Relaxed structures from a DFT study of Ga on Ru's site at the intrinsic stacking fault on (111) in Ru (Fm-3m)

They can include metastable forms, forms that only their symmetry keeps from distorting, and reference structures, such as a clean host or a free molecule. Many lattices were held, and may come from another functional. Learned potentials proposed many of the starting structures, and made any amorphous part.

A periodic cell with the fault and a point defect at one site (1 Ga and 131 Ru atoms), relaxed in r2SCAN:
132
Lattice="8.0307 -4.6366 0 0 9.2731 0 0 0 23.9451" pbc="T T T"
Ru 4.016 -2.319 0.043
Ru 6.692 -2.318 0.046
Ru 0.001 0 0.047
Ru 2.676 0 0.047
Ru 5.355 0 0.043
Ru 1.338 2.318 0.047
Ru 4.016 2.319 0.046
Ru 6.692 2.317 0.043
Ru -0.001 4.638 0.043
Ru 2.677 4.638 0.043
Ru 5.353 4.637 0.043
Ru 1.338 6.954 0.046
Ru 5.357 -3.091 2.227
Ru 1.338 -0.772 2.224
Ru 4.014 -0.772 2.23
Ru 6.694 -0.776 2.227
Ru 0 1.545 2.224
Ru 2.677 1.545 2.224
Ru 5.35 1.546 2.227
Ru 1.338 3.863 2.23
Ru 4.014 3.861 2.227
Ru 6.693 3.864 2.23
Ru 0.002 6.185 2.227
Ru 2.675 6.185 2.227
Ru 5.346 -1.541 4.408
Ru 8.028 -1.542 4.413
Ru 1.338 0.773 4.417
Ru 4.02 0.774 4.413
Ru 6.692 0.773 4.428
Ru 2.68 3.094 4.413
Ru 5.362 3.096 4.408
Ru 8.03 3.087 4.413
Ru 1.338 5.4 4.408
Ru 4.015 5.409 4.428
Ru 6.688 5.411 4.413
Ru 2.678 7.723 4.413
Ru 6.699 -2.322 6.615
Ru 0.006 0.004 6.589
Ru 2.67 0.004 6.589
Ru 5.36 -0.001 6.583
Ru 8.029 0.006 6.583
Ru 1.338 2.311 6.589
Ru 4.009 2.314 6.615
Ru 6.689 2.314 6.583
Ru 2.679 4.642 6.583
Ru 5.348 4.636 6.583
Ru 1.338 6.963 6.615
Ru 4.019 6.95 6.583
Ru 7.99 -3.068 8.739
Ru 2.717 1.569 8.739
Ru 1.338 8.454 8.739
Ru 5.362 -3.082 8.8
Ru 4.013 -0.772 8.808
Ru 6.689 -0.785 8.8
Ru 5.345 1.554 8.8
Ru 1.338 3.861 8.808
Ru 4.019 3.852 8.8
Ru 6.694 3.865 8.808
Ru 0.012 6.185 8.8
Ru 2.665 6.185 8.8
Ga 1.338 0.773 10.896
Ru 2.689 -1.548 10.963
Ru 5.356 -1.546 10.967
Ru 4.024 0.764 10.963
Ru 6.692 0.773 10.966
Ru 0.004 3.102 10.963
Ru 2.673 3.102 10.963
Ru 5.352 3.09 10.967
Ru 8.019 3.088 10.963
Ru 1.338 5.411 10.967
Ru 4.015 5.409 10.966
Ru 6.684 5.401 10.963
Ru 5.354 -3.09 13.074
Ru 1.338 -0.766 13.109
Ru 4.015 -0.772 13.074
Ru 6.692 -0.773 13.074
Ru 0.006 1.542 13.109
Ru 2.671 1.542 13.109
Ru 5.354 1.546 13.074
Ru 1.338 3.863 13.074
Ru 4.016 3.864 13.074
Ru 6.693 3.864 13.074
Ru 0 6.182 13.074
Ru 2.676 6.182 13.074
Ru 6.685 -3.846 15.245
Ru 5.359 -1.549 15.231
Ru 8.011 -1.548 15.245
Ru 1.338 0.773 15.212
Ru 4.023 0.791 15.245
Ru 6.692 0.773 15.24
Ru 2.696 3.088 15.245
Ru 5.349 3.088 15.231
Ru 1.338 5.415 15.231
Ru 4.015 5.409 15.24
Ru 0.012 7.712 15.245
Ru 2.665 7.712 15.245
Ru 4.014 -2.315 17.444
Ru 6.698 -2.321 17.44
Ru 5.35 -0.001 17.444
Ru 4.01 2.315 17.44
Ru 6.693 2.321 17.444
Ru 0.002 4.634 17.444
Ru 2.675 4.634 17.444
Ru 5.357 4.636 17.444
Ru 1.338 6.961 17.44
Ru 2.684 -0.004 17.452
Ru 1.338 2.327 17.452
Ru 8.023 4.632 17.452
Ru 1.338 -0.77 19.617
Ru 4.016 -0.773 19.615
Ru 6.692 -0.771 19.62
Ru 0.002 1.544 19.617
Ru 2.675 1.544 19.617
Ru 5.355 1.545 19.62
Ru 8.03 1.544 19.62
Ru 1.338 3.864 19.615
Ru 4.016 3.865 19.62
Ru 6.692 3.864 19.615
Ru 2.678 6.181 19.62
Ru 5.352 6.182 19.62
Ru 6.693 -3.863 21.805
Ru 2.676 -1.545 21.805
Ru 5.354 -1.546 21.808
Ru 1.338 0.773 21.802
Ru 4.015 0.773 21.805
Ru 6.692 0.773 21.804
Ru 0 3.09 21.805
Ru 2.677 3.09 21.805
Ru 5.353 3.091 21.808
Ru 1.338 5.41 21.808
Ru 4.015 5.409 21.804
Ru 0.001 7.728 21.805

A periodic cell with the fault and a point defect at one site (1 Ga and 131 Ru atoms), relaxed in r2SCAN:
132
Lattice="8.0307 -4.6366 0 0 9.2731 0 0 0 23.9451" pbc="T T T"
Ru 4.014 -2.317 0.041
Ru 6.694 -2.318 0.041
Ru 0.002 0.001 0.043
Ru 2.677 0 0.04
Ru 5.352 0.001 0.043
Ru 1.338 2.318 0.04
Ru 4.016 2.318 0.04
Ru 6.691 2.319 0.041
Ru 0 4.635 0.041
Ru 2.677 4.635 0.043
Ru 5.353 4.635 0.041
Ru 1.34 6.956 0.041
Ru 5.354 -3.091 2.24
Ru 8.029 -3.093 2.222
Ru 4.018 -0.773 2.222
Ru 6.687 -0.769 2.22
Ru 2.677 1.546 2.225
Ru 5.356 1.544 2.222
Ru 1.339 3.866 2.222
Ru 4.015 3.866 2.222
Ru 6.698 3.867 2.22
Ru 0 6.182 2.24
Ru 2.677 6.175 2.22
Ru 1.336 8.5 2.222
Ru 5.356 -1.553 4.409
Ru 2.677 -1.542 4.437
Ru 1.344 0.776 4.414
Ru 4.01 0.776 4.414
Ru 6.7 0.775 4.409
Ru 0.003 3.089 4.437
Ru 2.677 3.085 4.414
Ru 5.351 3.089 4.437
Ru 8.029 3.083 4.409
Ru 1.333 5.415 4.409
Ru 4.021 5.415 4.409
Ru 6.685 5.412 4.409
Ru 6.703 -2.311 6.59
Ru 0.011 0.006 6.61
Ru 2.677 -0.03 6.552
Ru 5.343 0.006 6.61
Ru 8.03 -0.013 6.59
Ru 1.313 2.333 6.552
Ru 4.041 2.333 6.552
Ru 6.682 2.326 6.59
Ru 2.677 4.624 6.61
Ru 5.355 4.624 6.59
Ru 1.35 6.96 6.59
Ru 4.004 6.96 6.59
Ga 2.677 1.546 8.74
Ru 5.354 -3.091 8.809
Ru 7.985 -3.101 8.797
Ru 4.047 -0.807 8.797
Ru 6.689 -0.771 8.803
Ru 5.399 1.536 8.797
Ru 1.324 3.908 8.797
Ru 4.03 3.908 8.797
Ru 6.696 3.866 8.803
Ru 0 6.182 8.809
Ru 2.677 6.178 8.803
Ru 1.307 8.466 8.797
Ru 2.677 -1.539 10.963
Ru 5.355 -1.547 10.971
Ru 1.344 0.776 10.986
Ru 4.009 0.776 10.986
Ru 6.694 0.772 10.971
Ru 0.006 3.088 10.963
Ru 2.677 3.084 10.986
Ru 5.348 3.088 10.963
Ru 8.029 3.09 10.971
Ru 1.338 5.411 10.971
Ru 4.016 5.411 10.971
Ru 6.691 5.409 10.971
Ru 5.354 -3.091 13.08
Ru 8.029 -3.093 13.079
Ru 4.018 -0.774 13.079
Ru 6.695 -0.774 13.067
Ru 2.677 1.546 13.083
Ru 5.356 1.543 13.079
Ru 1.339 3.867 13.079
Ru 4.015 3.867 13.079
Ru 6.69 3.862 13.067
Ru 0 6.182 13.08
Ru 2.677 6.185 13.067
Ru 1.336 8.499 13.079
Ru 2.677 -1.539 15.222
Ru 5.355 -1.544 15.241
Ru 1.333 0.77 15.239
Ru 4.02 0.77 15.239
Ru 6.691 0.771 15.241
Ru 0.006 3.088 15.222
Ru 2.677 3.097 15.239
Ru 5.348 3.088 15.222
Ru 8.03 3.093 15.241
Ru 1.34 5.409 15.241
Ru 4.013 5.409 15.241
Ru 6.693 5.408 15.241
Ru 4.017 -2.319 17.445
Ru 6.691 -2.319 17.445
Ru 2.677 0.003 17.445
Ru 5.356 -0.001 17.445
Ru 1.341 2.317 17.445
Ru 4.013 2.317 17.445
Ru 6.693 2.317 17.445
Ru 0 4.638 17.445
Ru 2.677 4.64 17.445
Ru 5.353 4.638 17.445
Ru 8.028 4.635 17.445
Ru 1.337 6.955 17.445
Ru 5.354 -3.091 19.609
Ru 1.341 -0.773 19.615
Ru 4.013 -0.773 19.615
Ru 6.694 -0.774 19.617
Ru 0.001 1.548 19.615
Ru 2.677 1.546 19.611
Ru 5.353 1.548 19.615
Ru 1.337 3.862 19.615
Ru 4.017 3.862 19.615
Ru 6.691 3.863 19.617
Ru 0 6.182 19.609
Ru 2.677 6.184 19.617
Ru 6.692 -3.864 21.803
Ru 5.354 -1.546 21.803
Ru 8.03 -1.545 21.806
Ru 1.337 0.772 21.805
Ru 4.016 0.772 21.805
Ru 6.693 0.773 21.803
Ru 2.677 3.092 21.805
Ru 5.355 3.092 21.806
Ru 1.338 5.41 21.803
Ru 4.016 5.41 21.803
Ru 0 7.727 21.803
Ru 2.677 7.727 21.806

A periodic cell with the fault and a point defect at one site (1 Ga and 131 Ru atoms), relaxed in r2SCAN:
132
Lattice="8.0307 -4.6366 0 0 9.2731 0 0 0 23.9451" pbc="T T T"
Ru 4.009 -2.315 0.036
Ru 6.693 -2.316 0.039
Ru 0 0 0.039
Ru 2.679 -0.002 0.039
Ru 1.338 2.321 0.039
Ru 4.021 2.322 0.036
Ru 6.69 2.317 0.039
Ru 0 4.63 0.036
Ru 5.352 4.635 0.039
Ru 1.341 6.954 0.039
Ru 5.354 0 0.052
Ru 2.677 4.637 0.052
Ru 1.334 -0.77 2.227
Ru 4.023 -0.772 2.219
Ru 6.687 -0.766 2.219
Ru 0 1.54 2.227
Ru 5.351 1.538 2.219
Ru 1.343 3.87 2.219
Ru 4.007 3.865 2.219
Ru 6.697 3.867 2.227
Ru 2.68 6.175 2.219
Ru 5.361 -3.095 2.251
Ru 2.67 1.541 2.251
Ru 0 6.19 2.251
Ru 6.669 -3.85 4.378
Ru 5.352 -1.555 4.416
Ru 2.665 -1.539 4.433
Ru 1.362 0.786 4.378
Ru 4.008 0.779 4.416
Ru 6.701 0.776 4.416
Ru 0 3.078 4.433
Ru 2.678 3.082 4.416
Ru 5.365 3.098 4.433
Ru 1.33 5.413 4.416
Ru 4.023 5.415 4.416
Ru 0 7.7 4.378
Ru 4.015 -2.318 6.593
Ru 6.669 -2.28 6.595
Ga 0 0 6.604
Ru 2.721 0.001 6.595
Ru 5.354 0 6.589
Ru 4.016 2.318 6.593
Ru 6.671 2.279 6.595
Ru 1.362 2.356 6.595
Ru 0 4.636 6.593
Ru 2.677 4.637 6.589
Ru 5.309 4.638 6.595
Ru 1.36 6.916 6.595
Ru 5.364 -3.097 8.794
Ru 1.367 -0.789 8.836
Ru 4.001 -0.778 8.805
Ru 6.704 -0.783 8.805
Ru 2.667 1.54 8.794
Ru 0 1.578 8.836
Ru 5.357 1.56 8.805
Ru 6.664 3.848 8.836
Ru 1.327 3.854 8.805
Ru 4.03 3.859 8.805
Ru 0 6.194 8.794
Ru 2.674 6.197 8.805
Ru 6.69 -3.863 10.967
Ru 2.675 -1.544 10.953
Ru 5.352 -1.546 10.968
Ru 1.34 0.774 10.967
Ru 4.016 0.775 10.968
Ru 6.694 0.771 10.968
Ru 0 3.089 10.953
Ru 2.679 3.09 10.968
Ru 5.356 3.092 10.953
Ru 1.337 5.408 10.968
Ru 4.015 5.412 10.968
Ru 0 7.725 10.967
Ru 5.355 -3.092 13.069
Ru 1.338 -0.772 13.075
Ru 4.015 -0.772 13.072
Ru 6.692 -0.774 13.072
Ru 0 1.545 13.075
Ru 2.676 1.545 13.069
Ru 5.355 1.546 13.072
Ru 1.338 3.863 13.072
Ru 4.016 3.864 13.072
Ru 6.693 3.864 13.075
Ru 0 6.183 13.069
Ru 2.676 6.183 13.072
Ru 6.696 -3.866 15.238
Ru 2.677 -1.546 15.23
Ru 5.35 -1.541 15.236
Ru 1.335 0.771 15.238
Ru 4.021 0.774 15.236
Ru 6.691 0.767 15.236
Ru 0 3.092 15.23
Ru 2.681 3.095 15.236
Ru 5.353 3.091 15.23
Ru 1.34 5.404 15.236
Ru 4.01 5.41 15.236
Ru 0 7.732 15.238
Ru 4.017 -2.319 17.44
Ru 6.691 -2.32 17.441
Ru 0 0 17.438
Ru 2.676 0.002 17.441
Ru 5.354 0 17.438
Ru 1.339 2.317 17.441
Ru 4.014 2.317 17.44
Ru 6.694 2.318 17.441
Ru 0 4.638 17.44
Ru 2.677 4.637 17.438
Ru 5.355 4.638 17.441
Ru 1.337 6.955 17.441
Ru 5.352 -3.09 19.612
Ru 1.339 -0.773 19.615
Ru 4.016 -0.773 19.613
Ru 6.692 -0.772 19.613
Ru 0 1.546 19.615
Ru 2.678 1.546 19.612
Ru 5.354 1.545 19.613
Ru 1.339 3.864 19.613
Ru 4.015 3.864 19.613
Ru 6.692 3.863 19.615
Ru 0 6.18 19.612
Ru 2.677 6.181 19.613
Ru 6.693 -3.864 21.801
Ru 2.677 -1.546 21.806
Ru 5.355 -1.547 21.802
Ru 1.338 0.772 21.801
Ru 4.013 0.773 21.802
Ru 6.694 0.774 21.802
Ru 0 3.091 21.806
Ru 2.676 3.089 21.802
Ru 5.354 3.091 21.806
Ru 1.337 5.411 21.802
Ru 4.017 5.41 21.802
Ru 0 7.728 21.801

A periodic cell with the fault and a point defect at one site (1 Ga and 131 Ru atoms), relaxed in r2SCAN:
132
Lattice="8.0307 -4.6366 0 0 9.2731 0 0 0 23.9451" pbc="T T T"
Ru 4.007 -2.314 0.039
Ru 6.7 -2.314 0.039
Ru 2.677 -0.03 0.004
Ru 1.313 2.333 0.004
Ru 4.041 2.333 0.004
Ru 6.684 2.323 0.039
Ru 0 4.627 0.039
Ru 5.354 4.627 0.039
Ru 1.347 6.96 0.039
Ru 0.011 0.006 0.054
Ru 5.343 0.006 0.054
Ru 2.677 4.624 0.054
Ru 5.354 -3.091 2.229
Ru 7.986 -3.091 2.228
Ru 4.038 -0.811 2.228
Ru 6.693 -0.773 2.229
Ga 2.677 1.546 2.232
Ru 5.398 1.545 2.228
Ru 1.316 3.902 2.228
Ru 4.037 3.902 2.228
Ru 6.692 3.863 2.229
Ru 0 6.182 2.229
Ru 2.677 6.183 2.229
Ru 1.316 8.462 2.228
Ru 6.701 -3.869 4.426
Ru 2.677 -1.533 4.411
Ru 5.353 -1.535 4.426
Ru 6.683 0.768 4.426
Ru 0.011 3.085 4.411
Ru 5.343 3.085 4.411
Ru 1.347 5.404 4.426
Ru 4.007 5.404 4.426
Ru 0 7.738 4.426
Ru 1.313 0.758 4.458
Ru 4.041 0.758 4.458
Ru 2.677 3.121 4.458
Ru 6.685 -2.317 6.602
Ru 0.006 0.003 6.575
Ru 2.677 0.006 6.597
Ru 5.348 0.003 6.575
Ru 8.026 0.006 6.602
Ru 1.344 2.315 6.597
Ru 4.01 2.315 6.597
Ru 6.7 2.32 6.602
Ru 2.677 4.63 6.575
Ru 5.359 4.642 6.602
Ru 1.336 6.948 6.602
Ru 4.018 6.948 6.602
Ru 5.354 -3.091 8.792
Ru 8.029 -3.088 8.808
Ru 4.014 -0.776 8.808
Ru 6.699 -0.777 8.81
Ru 2.677 1.546 8.806
Ru 5.356 1.549 8.808
Ru 1.335 3.864 8.808
Ru 4.019 3.864 8.808
Ru 6.686 3.86 8.81
Ru 0 6.182 8.792
Ru 2.677 6.19 8.81
Ru 1.34 8.497 8.808
Ru 6.692 -3.864 10.966
Ru 5.355 -1.546 10.966
Ru 8.03 -1.545 10.965
Ru 1.339 0.773 10.967
Ru 4.015 0.773 10.967
Ru 6.693 0.772 10.966
Ru 2.677 3.091 10.967
Ru 5.355 3.092 10.965
Ru 1.338 5.41 10.966
Ru 4.015 5.41 10.966
Ru -0.001 7.727 10.966
Ru 2.677 7.727 10.965
Ru 5.354 -3.091 13.07
Ru 1.339 -0.772 13.07
Ru 4.015 -0.772 13.07
Ru 6.692 -0.772 13.072
Ru 0 1.545 13.07
Ru 2.677 1.546 13.071
Ru 5.353 1.545 13.07
Ru 1.339 3.863 13.07
Ru 4.015 3.863 13.07
Ru 6.693 3.864 13.072
Ru 0 6.182 13.07
Ru 2.677 6.181 13.072
Ru 6.692 -3.863 15.232
Ru 5.353 -1.546 15.232
Ru 8.028 -1.544 15.234
Ru 1.338 0.772 15.234
Ru 4.016 0.772 15.234
Ru 6.692 0.774 15.232
Ru 2.677 3.092 15.234
Ru 5.356 3.092 15.234
Ru 1.338 5.409 15.232
Ru 4.016 5.409 15.232
Ru 0.001 7.727 15.232
Ru 2.677 7.725 15.234
Ru 4.014 -2.318 17.437
Ru 6.694 -2.317 17.437
Ru 0 0 17.441
Ru 2.677 0 17.437
Ru 5.354 0 17.441
Ru 1.339 2.318 17.437
Ru 4.015 2.318 17.437
Ru 6.691 2.319 17.437
Ru 0 4.635 17.437
Ru 2.677 4.637 17.441
Ru 5.354 4.635 17.437
Ru 1.34 6.956 17.437
Ru 5.354 -3.091 19.622
Ru 8.029 -3.093 19.607
Ru 4.018 -0.774 19.607
Ru 6.686 -0.769 19.604
Ru 2.677 1.546 19.608
Ru 5.356 1.544 19.607
Ru 1.339 3.866 19.607
Ru 4.015 3.866 19.607
Ru 6.698 3.867 19.604
Ru 0 6.182 19.622
Ru 2.677 6.175 19.604
Ru 1.336 8.499 19.607
Ru 5.358 -1.554 21.794
Ru 2.677 -1.537 21.824
Ru 1.345 0.776 21.801
Ru 4.009 0.776 21.801
Ru 6.702 0.773 21.794
Ru 0.008 3.087 21.824
Ru 2.677 3.084 21.801
Ru 5.346 3.087 21.824
Ru 8.026 3.083 21.794
Ru 1.333 5.417 21.794
Ru 4.021 5.417 21.794
Ru 6.683 5.41 21.794

A periodic cell with the fault and a point defect at one site (1 Ga and 131 Ru atoms), relaxed in r2SCAN:
132
Lattice="8.0307 -4.6366 0 0 9.2731 0 0 0 23.9451" pbc="T T T"
Ru 4.015 -2.318 0.044
Ru 6.671 -2.281 0.044
Ga 0 0 0.044
Ru 2.719 0 0.044
Ru 5.354 0 0.044
Ru 4.015 2.318 0.044
Ru 6.671 2.281 0.044
Ru 1.36 2.355 0.044
Ru 0 4.637 0.044
Ru 2.677 4.637 0.044
Ru 5.311 4.637 0.044
Ru 1.36 6.918 0.044
Ru 5.365 -3.097 2.219
Ru 4.006 -0.778 2.234
Ru 6.701 -0.779 2.234
Ru 2.666 1.539 2.219
Ru 5.354 1.556 2.234
Ru 1.329 3.858 2.234
Ru 4.025 3.859 2.234
Ru 0 6.195 2.219
Ru 2.676 6.193 2.234
Ru 1.366 -0.789 2.268
Ru 0 1.577 2.268
Ru 6.665 3.848 2.268
Ru 6.698 -3.867 4.422
Ru 2.668 -1.54 4.402
Ru 5.35 -1.539 4.428
Ru 1.332 0.769 4.422
Ru 4.023 0.772 4.428
Ru 6.688 0.766 4.428
Ru 0 3.081 4.402
Ru 2.68 3.098 4.428
Ru 5.363 3.096 4.402
Ru 1.343 5.403 4.428
Ru 4.008 5.409 4.428
Ru 0 7.735 4.422
Ru 4.02 -2.321 6.601
Ru 6.691 -2.316 6.599
Ru 0 0 6.596
Ru 2.68 0 6.599
Ru 5.354 0 6.584
Ru 1.34 2.321 6.599
Ru 4.01 2.315 6.601
Ru 6.691 2.316 6.599
Ru 0 4.642 6.601
Ru 2.677 4.637 6.584
Ru 5.351 4.637 6.599
Ru 1.34 6.952 6.599
Ru 5.356 -3.092 8.8
Ru 1.338 -0.773 8.803
Ru 4.013 -0.773 8.802
Ru 6.694 -0.774 8.802
Ru 0 1.545 8.803
Ru 2.675 1.544 8.8
Ru 5.354 1.548 8.802
Ru 1.337 3.862 8.802
Ru 4.017 3.863 8.802
Ru 6.692 3.864 8.803
Ru 0 6.184 8.8
Ru 2.676 6.184 8.802
Ru 6.692 -3.863 10.963
Ru 2.677 -1.546 10.961
Ru 5.354 -1.546 10.964
Ru 1.339 0.773 10.963
Ru 4.015 0.772 10.964
Ru 6.692 0.773 10.964
Ru 0 3.091 10.961
Ru 2.676 3.091 10.964
Ru 5.354 3.091 10.961
Ru 1.339 5.41 10.964
Ru 4.016 5.409 10.964
Ru 0 7.727 10.963
Ru 5.354 -3.091 13.073
Ru 1.339 -0.773 13.071
Ru 4.015 -0.772 13.069
Ru 6.692 -0.773 13.069
Ru 0 1.546 13.071
Ru 2.677 1.546 13.073
Ru 5.354 1.546 13.069
Ru 1.339 3.863 13.069
Ru 4.016 3.864 13.069
Ru 6.692 3.863 13.071
Ru 0 6.182 13.073
Ru 2.676 6.182 13.069
Ru 6.692 -3.864 15.231
Ru 2.675 -1.544 15.234
Ru 5.354 -1.548 15.231
Ru 1.338 0.773 15.231
Ru 4.013 0.773 15.231
Ru 6.694 0.774 15.231
Ru 0 3.089 15.234
Ru 2.676 3.089 15.231
Ru 5.356 3.092 15.234
Ru 1.337 5.411 15.231
Ru 4.017 5.41 15.231
Ru 0 7.728 15.231
Ru 4.01 -2.315 17.432
Ru 6.691 -2.316 17.435
Ru 0 0 17.438
Ru 2.68 0 17.435
Ru 5.354 0 17.449
Ru 1.34 2.321 17.435
Ru 4.02 2.321 17.432
Ru 6.691 2.316 17.435
Ru 0 4.631 17.432
Ru 2.677 4.637 17.449
Ru 5.351 4.636 17.435
Ru 1.34 6.953 17.435
Ru 5.363 -3.096 19.632
Ru 1.332 -0.769 19.612
Ru 4.023 -0.772 19.606
Ru 6.688 -0.766 19.606
Ru 0 1.539 19.612
Ru 2.668 1.54 19.632
Ru 5.35 1.539 19.606
Ru 1.343 3.87 19.606
Ru 4.008 3.864 19.606
Ru 6.698 3.867 19.612
Ru 0 6.192 19.632
Ru 2.68 6.175 19.606
Ru 6.665 -3.848 21.766
Ru 5.354 -1.556 21.8
Ru 2.666 -1.539 21.815
Ru 1.366 0.789 21.766
Ru 4.006 0.778 21.8
Ru 6.701 0.779 21.8
Ru 0 3.078 21.815
Ru 2.676 3.08 21.8
Ru 5.365 3.097 21.815
Ru 1.329 5.415 21.8
Ru 4.025 5.414 21.8
Ru 0 7.696 21.766
